Relaxed structures from a DFT study of these cases:
- (cyclopentadienyl)tris(dimethylamido)hafnium adsorbed on a full inhibitor layer of iodoethane (bound by EtI → C2H4* + I* + ½ H2; 2.7 per nm²) on bare W(110)
- the reaction HfCp(NMe2)3 → C11H22HfN3* + H* (by C-H scission; HfCp(NMe2)3 = (cyclopentadienyl)tris(dimethylamido)hafnium) at a full inhibitor layer of iodoethane (bound by EtI → C2H4* + I* + ½ H2; 2.7 per nm²) on bare W(110)
- the reaction [I]* + HfCp(NMe2)3 → NMe2* + [I]Hf(C5H5)(NMe2)2 (HfCp(NMe2)3 = (cyclopentadienyl)tris(dimethylamido)hafnium) at a full inhibitor layer of iodoethane (bound by EtI → C2H4* + I* + ½ H2; 2.7 per nm²) on bare W(110)
- the reaction HfCp(NMe2)3 → Hf(C5H5)(NMe2)2* + NMe2* (HfCp(NMe2)3 = (cyclopentadienyl)tris(dimethylamido)hafnium) at a full inhibitor layer of iodoethane (bound by EtI → C2H4* + I* + ½ H2; 2.7 per nm²) on bare W(110)
- (cyclopentadienyl)tris(dimethylamido)hafnium adsorbed on a full inhibitor layer of iodoethane (bound by EtI → C2H4* + I* + ½ H2; 2.7 per nm²), less one molecule per cell, on bare W(110)
- the reaction HfCp(NMe2)3 → C11H22HfN3* + H* (by C-H scission; HfCp(NMe2)3 = (cyclopentadienyl)tris(dimethylamido)hafnium) at a full inhibitor layer of iodoethane (bound by EtI → C2H4* + I* + ½ H2; 2.7 per nm²), less one molecule per cell, on bare W(110)

They can include metastable forms and reference structures, such as a clean host or a free molecule. Learned potentials proposed many of the starting structures, and made any amorphous part.

A slab (C17H35HfI3N3W84), relaxed in r2SCAN+rVV10 with the first 42 atoms held:
143
Lattice="12.9382 0 0 -5.9863 11.47 0 0 0 27.5" pbc="T T F"
W 3.862 0.273 6
W 11.586 0.819 6
W 6.373 1.365 6
W 1.159 1.912 6
W 8.883 2.458 6
W 3.669 3.004 6
W -1.545 3.55 6
W 6.179 4.096 6
W 0.965 4.643 6
W 8.69 5.189 6
W 3.476 5.735 6
W -1.738 6.281 6
W 5.986 6.827 6
W 0.772 7.374 6
W 8.497 7.92 6
W 3.283 8.466 6
W -1.931 9.012 6
W 5.793 9.558 6
W 0.579 10.104 6
W -4.635 10.651 6
W 3.09 11.197 6
W 0 0 8.235
W 7.724 0.546 8.235
W 2.51 1.092 8.235
W 10.235 1.639 8.235
W 5.021 2.185 8.235
W -0.193 2.731 8.235
W 7.531 3.277 8.235
W 2.317 3.823 8.235
W 10.042 4.37 8.235
W 4.828 4.916 8.235
W -0.386 5.462 8.235
W 7.338 6.008 8.235
W 2.124 6.554 8.235
W -3.09 7.101 8.235
W 4.635 7.647 8.235
W -0.579 8.193 8.235
W 7.145 8.739 8.235
W 1.931 9.285 8.235
W -3.283 9.832 8.235
W 4.441 10.378 8.235
W -0.772 10.924 8.235
W 3.856 0.269 10.476
W 11.584 0.805 10.476
W 6.372 1.369 10.51
W 1.151 1.921 10.457
W 8.879 2.456 10.463
W 3.671 2.999 10.467
W -1.539 3.563 10.474
W 6.171 4.088 10.472
W 0.954 4.639 10.494
W 8.688 5.18 10.478
W 3.473 5.731 10.479
W -1.745 6.289 10.459
W 5.991 6.826 10.451
W 0.751 7.368 10.473
W 8.494 7.92 10.466
W 3.297 8.476 10.459
W -1.919 9.022 10.491
W 5.787 9.534 10.474
W 0.583 10.102 10.459
W -4.624 10.646 10.462
W 3.084 11.198 10.461
W 0.019 0.018 12.609
W 7.721 0.578 12.63
W 2.476 1.07 12.614
W 10.242 1.597 12.62
W 10.014 4.356 12.639
W 4.753 4.897 12.631
W 7.377 5.981 12.604
W 2.133 6.588 12.624
W -0.576 8.166 12.646
W 7.157 8.661 12.612
W 1.943 9.295 12.57
W 5.023 2.242 12.665
W -0.229 2.686 12.673
W 2.282 3.863 12.705
W -3.104 7.072 12.655
W 4.628 7.616 12.733
W -3.271 9.828 12.665
W 4.49 10.402 12.739
W -0.783 10.88 12.73
W 7.534 3.275 12.764
W -0.345 5.427 12.778
H -1.37 6.832 13.733
C 0.41 4.163 14.411
C 10.46 0.208 14.595
C 8.743 3.858 14.595
C 7.487 4.623 14.584
C 4.667 6.286 14.571
C 3.472 7.138 14.582
C 5.733 10.923 14.562
H 12.645 0.095 14.666
H 10.601 1.316 14.69
H 9.653 4.538 14.685
H 4.455 5.174 14.671
H 7.665 5.732 14.677
H 2.469 6.628 14.689
I 4.051 0.873 14.911
C -0.301 2.995 15.021
C 1.785 4.045 15.015
I -4.231 8.675 15.036
I 1.083 10.431 14.966
H -1.381 2.986 15.115
H 2.433 4.895 15.177
H 5.841 10.074 15.235
H 8.84 3.039 15.306
H 6.694 4.333 15.271
H 5.475 6.538 15.258
H 3.444 7.984 15.268
H 3.71 11.369 15.305
H -1.331 7.955 15.544
C 0.573 2.313 15.943
C 1.794 2.946 15.951
H 0.286 7.568 16.138
C -0.773 7.58 16.416
H -3.287 6.361 16.484
H 0.297 1.466 16.554
H 2.619 2.696 16.6
Hf 0.109 4.703 16.798
N -1.199 6.266 16.843
H 11.036 2.144 17.032
H 3.399 4.647 17.038
H -0.902 8.323 17.22
C -2.571 6.245 17.306
H 3.653 6.321 17.532
H 10.156 5.297 17.803
C 3.102 5.398 17.768
N 1.671 5.634 17.771
H -2.761 7.064 18.017
C 11.151 2.462 18.069
N -0.931 3.62 18.19
H 1.931 7.625 18.442
H 10.143 2.676 18.457
H 11.536 1.603 18.643
C 1.398 6.704 18.723
H 3.452 5.06 18.755
H 0.334 6.931 18.771
C -0.891 4.056 19.574
H -0.252 4.93 19.696
H 1.738 6.433 19.734
H -1.896 4.321 19.94
H -0.503 3.266 20.233
